Relaxed surfaces of V2Ga5 (P4/mbm)

Miller indices refer to the conventional cell with roughly a = 8.9 Å, c = 2.7 Å. A slab's termination, or an adsorbate's site, needn't be the most stable one. Unless it was free, the lattice is the bulk crystal's, which may come from another functional.

A (211) slab (80 Ga and 32 V atoms, net moment 0.6 μB), relaxed in RPBE:
112
Lattice="10.6082 0 0 2.7851 18.8081 0 0 0 23.6035" pbc="T T F"
Ga 6.151 17.949 7.345
Ga 3.621 12.899 7.603
Ga 2.357 3.476 7.778
Ga 10.864 10.553 7.92
Ga 2.941 17.4 7.929
Ga 9.501 1.075 8.022
Ga 4.313 1.712 8.028
Ga 1.494 8.005 8.013
Ga 8.787 3.931 8.127
Ga 5.678 11.123 8.077
Ga 10.179 13.385 8.109
V 2.882 10.418 8.213
V 1.565 0.911 8.285
Ga 4.809 15.185 8.303
Ga 3.351 5.791 8.409
Ga 8.825 18.332 8.41
V 6.971 1.941 8.493
Ga 7.421 8.977 8.506
V 8.318 11.401 8.479
Ga 8.732 6.526 8.627
V 11.147 5.48 8.667
V 12.582 14.909 8.652
Ga 10.127 15.97 8.661
V 6.033 6.705 8.95
V 7.303 16.143 8.961
Ga 5.541 4.095 9.111
Ga 4.014 8.298 9.083
Ga 6.912 13.542 9.24
Ga 0.483 2.913 9.558
Ga 1.887 12.367 9.559
Ga 5.068 17.551 9.695
Ga 8.227 0.551 10.332
V 1.811 9.823 10.337
Ga 9.634 9.98 10.275
V 0.369 0.379 10.439
Ga 10.804 7.47 10.352
Ga 4.346 10.757 10.446
Ga 12.23 16.885 10.366
Ga 2.959 1.362 10.461
V 5.732 1.572 10.589
Ga 7.803 3.256 10.631
V 7.1 11.009 10.594
Ga 9.209 12.661 10.63
V 9.952 4.923 10.822
Ga 2.067 5.151 10.782
V 11.331 14.354 10.821
Ga 3.47 14.602 10.797
Ga 6.152 8.497 10.906
Ga 7.559 17.899 10.907
Ga 7.417 5.892 10.992
V 4.734 6.183 10.993
Ga 8.779 15.293 10.996
V 6.086 15.587 11.103
Ga 4.276 3.591 11.607
Ga 2.62 7.697 11.604
Ga 5.637 12.987 11.668
Ga 11.402 11.75 11.935
Ga 9.977 2.337 11.996
Ga 3.811 17.039 12
V 10.952 9.149 12.5
Ga 6.837 0.037 12.612
Ga 8.26 9.444 12.608
V 12.305 18.554 12.61
Ga 9.48 6.837 12.697
Ga 10.887 16.24 12.697
Ga 1.579 0.778 12.822
V 4.302 1.006 12.782
Ga 2.961 10.134 12.807
V 5.708 10.383 12.782
Ga 6.451 2.673 12.973
V 8.522 4.357 13.015
Ga 7.83 12.076 12.973
V 9.939 13.728 13.009
Ga 0.686 4.566 13.142
V 3.277 5.55 13.164
Ga 4.809 7.852 13.238
Ga 2.084 13.98 13.157
Ga 6.026 5.378 13.272
Ga 7.404 14.757 13.329
V 4.619 14.914 13.266
Ga 6.234 17.267 13.252
Ga 1.362 7.185 13.908
Ga 3.163 3.016 14.045
Ga 4.544 12.369 14.045
Ga 10.127 11.195 14.363
Ga 8.713 1.834 14.493
Ga 13.025 16.439 14.521
V 9.735 8.594 14.643
V 11.005 18.032 14.654
V 3.106 0.449 14.937
Ga 6.911 8.767 14.942
V 4.457 9.828 14.951
Ga 8.307 18.211 14.976
V 7.282 3.988 15.11
V 8.721 13.336 15.124
Ga 9.617 15.76 15.097
Ga 0.294 0.137 15.195
Ga 8.214 6.405 15.194
V 2.08 5.017 15.319
Ga 1.622 9.552 15.3
V 3.549 14.319 15.39
Ga 5.467 1.997 15.477
Ga 6.86 11.352 15.495
Ga 11.361 13.614 15.527
Ga 9.94 4.217 15.575
Ga 4.752 4.854 15.581
Ga 4.937 16.731 15.591
Ga 3.489 7.337 15.675
Ga 6.175 14.184 15.684
Ga 1.289 2.453 15.825
Ga 2.809 11.838 16
Ga 10.887 6.788 16.258

A (211) slab with H added as an adsorbate (80 Ga, 1 H and 32 V atoms, net moment 0.4 μB), relaxed in RPBE with the first 69 atoms held:
113
Lattice="10.6082 0 0 2.7851 18.8081 0 0 0 23.6035" pbc="T T F"
Ga 6.151 17.949 6.095
Ga 3.621 12.899 6.353
Ga 2.357 3.476 6.528
Ga 10.864 10.553 6.67
Ga 2.941 17.4 6.679
Ga 9.501 1.075 6.772
Ga 4.313 1.712 6.778
Ga 1.494 8.005 6.763
Ga 5.678 11.123 6.827
Ga 8.787 3.931 6.877
Ga 10.179 13.385 6.859
V 1.565 0.911 7.035
V 2.882 10.418 6.963
Ga 4.809 15.185 7.053
V 6.971 1.941 7.243
Ga 3.351 5.791 7.159
V 8.318 11.401 7.229
Ga 8.825 18.332 7.16
Ga 7.421 8.977 7.256
V 11.147 5.48 7.417
Ga 8.732 6.526 7.377
V 12.582 14.909 7.402
Ga 10.127 15.97 7.411
V 6.033 6.705 7.7
V 7.303 16.143 7.711
Ga 4.014 8.298 7.833
Ga 5.541 4.095 7.861
Ga 6.912 13.542 7.99
Ga 0.483 2.913 8.308
Ga 1.887 12.367 8.309
Ga 5.068 17.551 8.445
Ga 9.634 9.98 9.025
Ga 8.227 0.551 9.082
Ga 10.804 7.47 9.102
V 1.811 9.823 9.087
Ga 12.23 16.885 9.116
V 0.369 0.379 9.189
Ga 2.959 1.362 9.211
Ga 4.346 10.757 9.196
V 5.732 1.572 9.339
V 7.1 11.009 9.344
Ga 7.803 3.256 9.381
Ga 9.209 12.661 9.38
Ga 2.067 5.151 9.532
Ga 3.47 14.602 9.547
V 9.952 4.923 9.572
V 11.331 14.354 9.571
Ga 7.417 5.892 9.742
V 4.734 6.183 9.743
Ga 6.152 8.497 9.656
Ga 8.779 15.293 9.746
Ga 7.559 17.899 9.657
V 6.086 15.587 9.853
Ga 4.276 3.591 10.357
Ga 2.62 7.697 10.354
Ga 5.637 12.987 10.418
Ga 9.977 2.337 10.746
Ga 11.402 11.75 10.685
Ga 3.811 17.039 10.75
V 10.952 9.149 11.25
Ga 6.837 0.037 11.362
Ga 9.48 6.837 11.447
Ga 8.26 9.444 11.358
Ga 10.887 16.24 11.447
V 12.305 18.554 11.36
V 4.302 1.006 11.532
V 5.708 10.383 11.532
Ga 1.579 0.778 11.572
Ga 2.961 10.134 11.557
Ga 6.442 2.677 11.708
Ga 7.842 12.075 11.713
V 8.517 4.355 11.763
V 9.943 13.744 11.764
Ga 0.684 4.56 11.888
V 3.271 5.538 11.916
Ga 2.102 14.124 11.915
Ga 6.02 5.372 12.026
Ga 4.808 7.844 11.981
Ga 7.452 14.771 12.031
V 4.687 14.881 12.039
Ga 6.256 17.262 11.996
Ga 1.357 7.172 12.655
Ga 3.162 3.001 12.808
Ga 4.513 12.333 12.77
Ga 10.139 11.193 13.124
Ga 8.699 1.844 13.183
V 9.726 8.582 13.394
V 10.932 18.078 13.41
V 3.03 0.428 13.681
Ga 6.898 8.73 13.696
V 4.46 9.804 13.696
Ga 8.244 18.153 13.719
Ga 0.18 0.066 13.893
V 7.278 3.973 13.859
Ga 8.211 6.388 13.943
V 8.697 13.318 13.873
Ga 9.591 15.775 13.947
V 2.061 4.993 14.069
Ga 1.613 9.503 14.067
Ga 4.585 16.73 14.051
Ga 5.503 1.932 14.196
Ga 6.881 11.31 14.18
V 3.52 14.249 14.17
Ga 12.473 16.233 14.25
Ga 9.938 4.195 14.319
Ga 4.741 4.824 14.337
Ga 11.375 13.599 14.279
Ga 6.183 14.09 14.328
Ga 3.487 7.315 14.416
Ga 1.258 2.391 14.55
Ga 2.729 11.788 14.651
Ga 10.87 6.765 15.002
H 4.813 14.083 15.457

A (211) slab with H added as an adsorbate (80 Ga, 1 H and 32 V atoms, net moment 0.4 μB), relaxed in RPBE with the first 69 atoms held:
113
Lattice="10.6082 0 0 2.7851 18.8081 0 0 0 23.6035" pbc="T T F"
Ga 6.151 17.949 6.095
Ga 3.621 12.899 6.353
Ga 2.357 3.476 6.528
Ga 10.864 10.553 6.67
Ga 2.941 17.4 6.679
Ga 9.501 1.075 6.772
Ga 4.313 1.712 6.778
Ga 1.494 8.005 6.763
Ga 5.678 11.123 6.827
Ga 8.787 3.931 6.877
Ga 10.179 13.385 6.859
V 1.565 0.911 7.035
V 2.882 10.418 6.963
Ga 4.809 15.185 7.053
V 6.971 1.941 7.243
Ga 3.351 5.791 7.159
V 8.318 11.401 7.229
Ga 8.825 18.332 7.16
Ga 7.421 8.977 7.256
V 11.147 5.48 7.417
Ga 8.732 6.526 7.377
V 12.582 14.909 7.402
Ga 10.127 15.97 7.411
V 6.033 6.705 7.7
V 7.303 16.143 7.711
Ga 4.014 8.298 7.833
Ga 5.541 4.095 7.861
Ga 6.912 13.542 7.99
Ga 0.483 2.913 8.308
Ga 1.887 12.367 8.309
Ga 5.068 17.551 8.445
Ga 9.634 9.98 9.025
Ga 8.227 0.551 9.082
Ga 10.804 7.47 9.102
V 1.811 9.823 9.087
Ga 12.23 16.885 9.116
V 0.369 0.379 9.189
Ga 2.959 1.362 9.211
Ga 4.346 10.757 9.196
V 5.732 1.572 9.339
V 7.1 11.009 9.344
Ga 7.803 3.256 9.381
Ga 9.209 12.661 9.38
Ga 2.067 5.151 9.532
Ga 3.47 14.602 9.547
V 9.952 4.923 9.572
V 11.331 14.354 9.571
Ga 7.417 5.892 9.742
V 4.734 6.183 9.743
Ga 6.152 8.497 9.656
Ga 8.779 15.293 9.746
Ga 7.559 17.899 9.657
V 6.086 15.587 9.853
Ga 4.276 3.591 10.357
Ga 2.62 7.697 10.354
Ga 5.637 12.987 10.418
Ga 9.977 2.337 10.746
Ga 11.402 11.75 10.685
Ga 3.811 17.039 10.75
V 10.952 9.149 11.25
Ga 6.837 0.037 11.362
Ga 9.48 6.837 11.447
Ga 8.26 9.444 11.358
Ga 10.887 16.24 11.447
V 12.305 18.554 11.36
V 4.302 1.006 11.532
V 5.708 10.383 11.532
Ga 1.579 0.778 11.572
Ga 2.961 10.134 11.557
Ga 6.449 2.677 11.711
Ga 7.846 12.079 11.716
V 8.52 4.36 11.759
V 9.947 13.745 11.769
Ga 0.687 4.558 11.887
V 3.272 5.535 11.917
Ga 2.104 14.113 11.921
Ga 6.024 5.379 12.02
Ga 4.807 7.845 11.985
V 4.672 14.897 12.006
Ga 6.227 17.26 11.954
Ga 7.422 14.757 12.082
Ga 1.359 7.172 12.654
Ga 3.135 2.983 12.811
Ga 4.561 12.352 12.793
Ga 10.14 11.196 13.125
Ga 8.71 1.85 13.189
V 9.732 8.589 13.391
V 10.898 18.083 13.425
V 3.018 0.373 13.719
Ga 6.908 8.754 13.689
V 4.459 9.809 13.695
Ga 8.274 18.249 13.749
Ga 0.177 0.056 13.883
V 7.291 3.993 13.852
Ga 8.218 6.403 13.945
V 8.718 13.34 13.873
Ga 9.593 15.787 13.911
V 2.068 4.993 14.069
Ga 1.613 9.508 14.066
V 3.533 14.276 14.118
Ga 4.617 16.714 14.113
Ga 5.525 2.008 14.209
Ga 6.899 11.337 14.221
Ga 12.483 16.251 14.178
Ga 9.946 4.203 14.313
Ga 4.744 4.839 14.322
Ga 11.369 13.604 14.3
Ga 3.487 7.324 14.422
Ga 6.174 14.164 14.423
Ga 1.254 2.38 14.578
Ga 2.729 11.806 14.609
H 6.715 17.999 14.735
Ga 10.882 6.776 15.006

A (211) slab with H added as an adsorbate (80 Ga, 1 H and 32 V atoms, net moment 0.7 μB), relaxed in RPBE with the first 69 atoms held:
113
Lattice="10.6082 0 0 2.7851 18.8081 0 0 0 23.6035" pbc="T T F"
Ga 6.151 17.949 6.095
Ga 3.621 12.899 6.353
Ga 2.357 3.476 6.528
Ga 10.864 10.553 6.67
Ga 2.941 17.4 6.679
Ga 9.501 1.075 6.772
Ga 4.313 1.712 6.778
Ga 1.494 8.005 6.763
Ga 5.678 11.123 6.827
Ga 8.787 3.931 6.877
Ga 10.179 13.385 6.859
V 1.565 0.911 7.035
V 2.882 10.418 6.963
Ga 4.809 15.185 7.053
V 6.971 1.941 7.243
Ga 3.351 5.791 7.159
V 8.318 11.401 7.229
Ga 8.825 18.332 7.16
Ga 7.421 8.977 7.256
V 11.147 5.48 7.417
Ga 8.732 6.526 7.377
V 12.582 14.909 7.402
Ga 10.127 15.97 7.411
V 6.033 6.705 7.7
V 7.303 16.143 7.711
Ga 4.014 8.298 7.833
Ga 5.541 4.095 7.861
Ga 6.912 13.542 7.99
Ga 0.483 2.913 8.308
Ga 1.887 12.367 8.309
Ga 5.068 17.551 8.445
Ga 9.634 9.98 9.025
Ga 8.227 0.551 9.082
Ga 10.804 7.47 9.102
V 1.811 9.823 9.087
Ga 12.23 16.885 9.116
V 0.369 0.379 9.189
Ga 2.959 1.362 9.211
Ga 4.346 10.757 9.196
V 5.732 1.572 9.339
V 7.1 11.009 9.344
Ga 7.803 3.256 9.381
Ga 9.209 12.661 9.38
Ga 2.067 5.151 9.532
Ga 3.47 14.602 9.547
V 9.952 4.923 9.572
V 11.331 14.354 9.571
Ga 7.417 5.892 9.742
V 4.734 6.183 9.743
Ga 6.152 8.497 9.656
Ga 8.779 15.293 9.746
Ga 7.559 17.899 9.657
V 6.086 15.587 9.853
Ga 4.276 3.591 10.357
Ga 2.62 7.697 10.354
Ga 5.637 12.987 10.418
Ga 9.977 2.337 10.746
Ga 11.402 11.75 10.685
Ga 3.811 17.039 10.75
V 10.952 9.149 11.25
Ga 6.837 0.037 11.362
Ga 9.48 6.837 11.447
Ga 8.26 9.444 11.358
Ga 10.887 16.24 11.447
V 12.305 18.554 11.36
V 4.302 1.006 11.532
V 5.708 10.383 11.532
Ga 1.579 0.778 11.572
Ga 2.961 10.134 11.557
Ga 6.434 2.678 11.704
Ga 7.844 12.084 11.716
V 8.528 4.342 11.776
V 9.95 13.742 11.766
Ga 0.69 4.562 11.884
V 3.266 5.539 11.912
Ga 2.102 14.099 11.922
Ga 6.019 5.37 12.043
Ga 4.813 7.845 11.981
V 4.659 14.891 12.005
Ga 6.213 17.268 12.008
Ga 7.428 14.774 12.084
Ga 1.357 7.171 12.654
Ga 3.135 3.001 12.779
Ga 4.562 12.349 12.79
Ga 10.146 11.194 13.127
Ga 8.676 1.837 13.168
V 9.722 8.583 13.396
V 10.931 18.084 13.404
Ga 6.903 8.748 13.69
V 4.458 9.805 13.696
Ga 8.22 18.145 13.734
Ga 0.17 0.064 13.848
V 2.987 0.446 13.754
V 7.285 3.963 13.866
Ga 8.207 6.388 13.941
V 8.725 13.334 13.87
Ga 9.623 15.784 13.917
V 2.067 4.993 14.064
Ga 1.619 9.503 14.062
V 3.546 14.271 14.125
Ga 12.556 16.27 14.109
Ga 5.509 1.924 14.189
Ga 6.903 11.336 14.221
Ga 4.711 16.696 14.196
Ga 9.985 4.175 14.343
Ga 4.711 4.785 14.336
Ga 11.38 13.613 14.3
Ga 3.492 7.31 14.401
Ga 6.189 14.184 14.408
Ga 2.737 11.804 14.618
Ga 1.402 2.34 14.676
Ga 10.863 6.762 15.002
H 2.752 1.302 15.35

A (211) slab with OH added as an adsorbate (80 Ga, 1 H, 1 O and 32 V atoms, net moment 0.4 μB), relaxed in RPBE with the first 69 atoms held:
114
Lattice="10.6082 0 0 2.7851 18.8081 0 0 0 23.6035" pbc="T T F"
Ga 6.151 17.949 6.095
Ga 3.621 12.899 6.353
Ga 2.357 3.476 6.528
Ga 10.864 10.553 6.67
Ga 2.941 17.4 6.679
Ga 9.501 1.075 6.772
Ga 4.313 1.712 6.778
Ga 1.494 8.005 6.763
Ga 5.678 11.123 6.827
Ga 8.787 3.931 6.877
Ga 10.179 13.385 6.859
V 1.565 0.911 7.035
V 2.882 10.418 6.963
Ga 4.809 15.185 7.053
V 6.971 1.941 7.243
Ga 3.351 5.791 7.159
V 8.318 11.401 7.229
Ga 8.825 18.332 7.16
Ga 7.421 8.977 7.256
V 11.147 5.48 7.417
Ga 8.732 6.526 7.377
V 12.582 14.909 7.402
Ga 10.127 15.97 7.411
V 6.033 6.705 7.7
V 7.303 16.143 7.711
Ga 4.014 8.298 7.833
Ga 5.541 4.095 7.861
Ga 6.912 13.542 7.99
Ga 0.483 2.913 8.308
Ga 1.887 12.367 8.309
Ga 5.068 17.551 8.445
Ga 9.634 9.98 9.025
Ga 8.227 0.551 9.082
Ga 10.804 7.47 9.102
V 1.811 9.823 9.087
Ga 12.23 16.885 9.116
V 0.369 0.379 9.189
Ga 2.959 1.362 9.211
Ga 4.346 10.757 9.196
V 5.732 1.572 9.339
V 7.1 11.009 9.344
Ga 7.803 3.256 9.381
Ga 9.209 12.661 9.38
Ga 2.067 5.151 9.532
Ga 3.47 14.602 9.547
V 9.952 4.923 9.572
V 11.331 14.354 9.571
Ga 7.417 5.892 9.742
V 4.734 6.183 9.743
Ga 6.152 8.497 9.656
Ga 8.779 15.293 9.746
Ga 7.559 17.899 9.657
V 6.086 15.587 9.853
Ga 4.276 3.591 10.357
Ga 2.62 7.697 10.354
Ga 5.637 12.987 10.418
Ga 9.977 2.337 10.746
Ga 11.402 11.75 10.685
Ga 3.811 17.039 10.75
V 10.952 9.149 11.25
Ga 6.837 0.037 11.362
Ga 9.48 6.837 11.447
Ga 8.26 9.444 11.358
Ga 10.887 16.24 11.447
V 12.305 18.554 11.36
V 4.302 1.006 11.532
V 5.708 10.383 11.532
Ga 1.579 0.778 11.572
Ga 2.961 10.134 11.557
Ga 6.451 2.674 11.709
V 8.521 4.358 11.763
Ga 7.825 12.083 11.777
V 9.989 13.728 11.845
Ga 2.145 14.171 11.836
Ga 0.688 4.568 11.888
V 3.273 5.538 11.918
Ga 6.021 5.372 12.028
Ga 4.804 7.848 11.983
V 4.684 14.895 11.982
Ga 6.241 17.24 12.016
Ga 7.43 14.726 12.104
Ga 1.37 7.19 12.663
Ga 4.459 12.345 12.719
Ga 3.169 2.996 12.82
Ga 10.121 11.179 13.074
Ga 8.729 1.842 13.193
V 9.743 8.591 13.396
V 10.924 18.075 13.419
V 3.023 0.419 13.69
Ga 6.921 8.788 13.683
V 4.436 9.805 13.708
Ga 8.234 18.143 13.723
Ga 9.627 15.773 13.802
Ga 0.205 0.023 13.884
V 7.28 3.973 13.858
Ga 8.213 6.399 13.946
V 2.075 5.001 14.067
Ga 1.618 9.564 14.063
V 8.684 13.282 14.148
Ga 11.574 13.518 14.078
V 3.531 14.272 14.104
Ga 5.524 1.917 14.194
Ga 6.651 11.373 14.246
Ga 12.516 16.257 14.216
Ga 4.69 16.678 14.177
Ga 9.943 4.207 14.318
Ga 4.747 4.82 14.339
Ga 3.497 7.316 14.428
Ga 6.112 14.166 14.401
Ga 1.227 2.383 14.519
Ga 2.956 11.784 14.849
Ga 10.876 6.767 15
O 9.056 13.069 15.919
H 9.873 13.122 16.438
